Relaxed structures: I41/amd Sn(100) on Pm-3m ScPt3(100)

5 cells of Sn(100) on 6 of ScPt3(100), with [01-2] along [012]; the film is strained by +3.5% and −1.5% in the plane and −0.4% along its normal. The learned potential PET-MAD placed the film on the substrate, for up to three pairs of terminations. DFT then relaxed up to 6 Å on each side of the interface, with the rest of the substrate held and the rest of the film rigid, and the same atoms of each slab alone.

The interface (Pt54Sc18Sn40), relaxed in r2SCAN+rVV10:
112
Lattice="3.9734 7.9469 0 -7.9469 7.9469 0 0 0 34.56" pbc="T T F"
Sc 0 -0.001 6.836
Sc -3.973 3.972 6.836
Sc 0 3.972 6.836
Sc -3.973 7.946 6.836
Sc 0 7.946 6.836
Sc -3.973 11.919 6.836
Pt -1.989 5.959 6.912
Pt 1.984 5.959 6.912
Pt -5.963 9.933 6.912
Pt -1.989 9.933 6.912
Pt 1.984 9.933 6.912
Pt -1.99 13.906 6.912
Pt 0.001 1.986 8.857
Pt -1.987 3.974 8.857
Pt 1.986 3.974 8.857
Pt -3.973 5.96 8.857
Pt 0.001 5.96 8.857
Pt -5.961 7.948 8.857
Pt -1.987 7.948 8.857
Pt 1.986 7.948 8.857
Pt -3.973 9.933 8.857
Pt 0.001 9.933 8.857
Pt -1.987 11.921 8.857
Pt -3.973 13.906 8.857
Pt -1.987 1.988 10.854
Sc -0.002 3.972 10.853
Pt -5.96 5.961 10.854
Pt -1.987 5.961 10.854
Pt 1.987 5.961 10.854
Sc -3.975 7.946 10.853
Sc -0.002 7.946 10.853
Sc 3.971 7.946 10.853
Pt -5.96 9.935 10.854
Pt -1.987 9.935 10.854
Sc -3.975 11.919 10.853
Sc -0.002 11.919 10.853
Pt 0.008 1.991 12.831
Pt -1.979 3.981 12.829
Pt 1.975 3.968 12.826
Pt -3.965 5.964 12.831
Pt -0.01 5.956 12.831
Pt -1.995 7.94 12.829
Pt 1.985 7.947 12.822
Pt -5.95 7.953 12.826
Pt -3.981 9.929 12.831
Pt 0 9.933 12.826
Pt -1.986 11.92 12.822
Pt -3.974 13.907 12.824
Pt -1.975 2.001 14.799
Sc -3.959 3.987 14.795
Sc -0.004 3.978 14.827
Pt 1.975 5.95 14.797
Pt -5.949 5.97 14.797
Sc -3.969 7.942 14.826
Sc -0.015 7.933 14.794
Sc -7.935 7.955 14.785
Pt -5.96 9.933 14.848
Pt -1.999 9.919 14.799
Sc -3.986 11.912 14.784
Pt -1.987 5.96 14.863
Pt 1.987 7.949 16.733
Pt 0 9.933 16.73
Pt -1.987 11.917 16.733
Pt -3.973 13.907 16.736
Pt -0.032 1.959 16.854
Pt -2.012 3.942 16.884
Pt -4.006 5.937 16.875
Pt 0.033 5.983 16.873
Pt -5.98 7.918 16.85
Pt -1.961 7.978 16.885
Pt -3.942 9.961 16.851
Pt -5.94 11.949 16.851
Sn 2.208 6.195 18.722
Sn 1.744 9.701 18.728
Sn -1.742 10.166 18.729
Sn -2.207 13.673 18.722
Sn 0.005 3.95 18.802
Sn -3.977 7.972 18.803
Sn -7.033 8.835 19.125
Sn -4.88 11.035 19.125
Sn -3.042 4.931 19.169
Sn -0.927 6.99 19.169
Sn 0.019 4.245 21.794
Sn 2.45 6.146 21.77
Sn -3.983 7.672 21.795
Sn 1.648 9.229 21.764
Sn -1.637 10.639 21.762
Sn -2.442 13.72 21.769
Sn -3.075 4.306 21.99
Sn -0.887 7.615 21.99
Sn -7.271 9.114 21.998
Sn -4.636 10.755 21.996
Sn -3.255 5.136 24.849
Sn 2.307 6.726 24.849
Sn -4.05 8.315 24.849
Sn 1.513 9.904 24.849
Sn -4.845 11.494 24.849
Sn 0.084 3.6 24.851
Sn -0.71 6.779 24.851
Sn -7.068 8.368 24.851
Sn -1.505 9.957 24.851
Sn -2.3 13.136 24.851
Sn -0.032 4.245 27.759
Sn -3.127 4.519 27.762
Sn 2.436 6.108 27.762
Sn -0.827 7.423 27.759
Sn -3.922 7.698 27.762
Sn -7.184 9.013 27.759
Sn 1.641 9.287 27.762
Sn -1.622 10.602 27.759
Sn -4.716 10.877 27.762
Sn -2.416 13.781 27.759

The strained slab of I41/amd Sn(100) alone (Sn40), relaxed in r2SCAN+rVV10:
40
Lattice="3.9734 7.9469 0 -7.9469 7.9469 0 0 0 22.4" pbc="T T F"
Sn 0.057 3.711 6.775
Sn -3.199 5.04 6.775
Sn 2.365 6.631 6.777
Sn -0.736 6.89 6.777
Sn -3.994 8.218 6.778
Sn -7.093 8.483 6.775
Sn 1.567 9.806 6.775
Sn -1.533 10.069 6.775
Sn -4.788 11.397 6.775
Sn -2.327 13.249 6.777
Sn -0.039 4.25 9.704
Sn -3.105 4.494 9.703
Sn 2.458 6.082 9.704
Sn -0.832 7.431 9.704
Sn -3.897 7.671 9.705
Sn -7.191 9.019 9.704
Sn 1.665 9.264 9.703
Sn -1.629 10.608 9.704
Sn -4.694 10.853 9.703
Sn -2.424 13.789 9.705
Sn 0.099 3.598 12.652
Sn -3.241 5.134 12.651
Sn 2.322 6.724 12.651
Sn -0.696 6.777 12.652
Sn -4.036 8.313 12.651
Sn -7.053 8.366 12.652
Sn 1.527 9.902 12.651
Sn -1.491 9.956 12.652
Sn -4.83 11.492 12.651
Sn -2.285 13.134 12.652
Sn -0.018 4.243 15.561
Sn -3.113 4.517 15.564
Sn 2.45 6.107 15.564
Sn -0.813 7.422 15.561
Sn -3.907 7.696 15.564
Sn -7.17 9.011 15.561
Sn 1.655 9.285 15.564
Sn -1.607 10.6 15.561
Sn -4.702 10.875 15.564
Sn -2.402 13.779 15.561

The interface (Pt54Sc18Sn40), relaxed in r2SCAN+rVV10:
112
Lattice="3.9734 7.9469 0 -7.9469 7.9469 0 0 0 34.56" pbc="T T F"
Pt 0 1.985 6.83
Pt -1.988 3.972 6.83
Pt 1.986 3.972 6.83
Pt -3.974 5.959 6.83
Pt 0 5.959 6.83
Pt -5.961 7.945 6.83
Pt -1.988 7.945 6.83
Pt 1.986 7.945 6.83
Pt -3.974 9.932 6.83
Pt 0 9.932 6.83
Pt -1.988 11.919 6.83
Pt -3.974 13.906 6.83
Pt -1.987 1.986 8.745
Sc -3.971 3.973 8.683
Sc 0.002 3.973 8.683
Pt -5.961 5.96 8.745
Pt -1.987 5.96 8.745
Pt 1.986 5.96 8.745
Sc -7.945 7.947 8.683
Sc -3.971 7.947 8.683
Sc 0.002 7.947 8.683
Pt -5.96 9.933 8.745
Pt -1.987 9.933 8.745
Sc -3.971 11.92 8.683
Pt 0 1.986 10.709
Pt -1.987 3.973 10.708
Pt 1.986 3.972 10.708
Pt -3.974 5.959 10.709
Pt 0 5.959 10.709
Pt -5.961 7.946 10.708
Pt -1.987 7.946 10.708
Pt 1.986 7.946 10.708
Pt -3.974 9.933 10.709
Pt 0 9.933 10.709
Pt -1.987 11.919 10.708
Pt -3.974 13.906 10.709
Sc 0 3.972 12.663
Pt -1.987 5.963 12.685
Pt 1.991 5.961 12.687
Sc -3.974 7.946 12.662
Sc 0 7.949 12.665
Pt -5.96 9.927 12.686
Pt -1.98 9.93 12.686
Pt 1.983 9.931 12.687
Sc -3.973 11.92 12.662
Sc -0.001 11.919 12.662
Pt -1.994 13.909 12.686
Sc -3.974 15.889 12.666
Pt -0.015 1.978 14.668
Pt -2.005 3.979 14.664
Pt -3.999 5.974 14.678
Pt 0.015 5.966 14.667
Pt -1.986 7.936 14.689
Pt 1.985 7.946 14.703
Pt -5.961 7.955 14.692
Pt -3.948 9.917 14.676
Pt 0.002 9.927 14.692
Pt -5.942 11.911 14.664
Pt -1.987 11.922 14.676
Pt -3.976 13.912 14.693
Sc -0.02 0.029 16.533
Sc 0.001 3.971 16.462
Sc 0.013 7.915 16.535
Sc -3.941 11.89 16.509
Sc -0.032 11.949 16.509
Sc -3.969 7.945 16.553
Pt -1.998 5.937 16.681
Pt -5.947 9.95 16.683
Pt -2.002 2.028 16.768
Pt 1.997 5.915 16.765
Pt -1.945 9.909 16.752
Pt -2.028 13.937 16.765
Sn 1.671 3.738 18.841
Sn -1.677 4.187 18.835
Sn -0.082 10.078 18.841
Sn -3.916 13.751 18.84
Sn -2.066 7.499 18.916
Sn -5.907 8.353 18.899
Sn -4.525 5.564 19.016
Sn -3.441 10.277 18.994
Sn -0.967 1.05 19.142
Sn 0.94 6.864 19.14
Sn -0.034 9.666 21.842
Sn -3.951 14.111 21.84
Sn -1.673 4.684 21.853
Sn -4.763 4.841 21.921
Sn -2.451 7.795 21.912
Sn -5.522 8.051 21.9
Sn -3.194 10.993 21.909
Sn -6.281 11.171 21.858
Sn -0.956 1.666 21.985
Sn 0.948 6.25 21.982
Sn -0.726 0.796 24.87
Sn 1.496 3.922 24.869
Sn -1.521 3.975 24.87
Sn -4.861 5.511 24.869
Sn 0.702 7.101 24.869
Sn -2.316 7.154 24.87
Sn -5.656 8.69 24.869
Sn -3.111 10.333 24.87
Sn -0.093 10.28 24.869
Sn -3.905 13.511 24.87
Sn -0.843 1.441 27.779
Sn 1.625 3.305 27.782
Sn -1.638 4.62 27.779
Sn -4.732 4.894 27.782
Sn 0.83 6.484 27.782
Sn -2.433 7.799 27.779
Sn -5.527 8.073 27.782
Sn 0.036 9.663 27.782
Sn -3.227 10.977 27.779
Sn -4.022 14.156 27.779
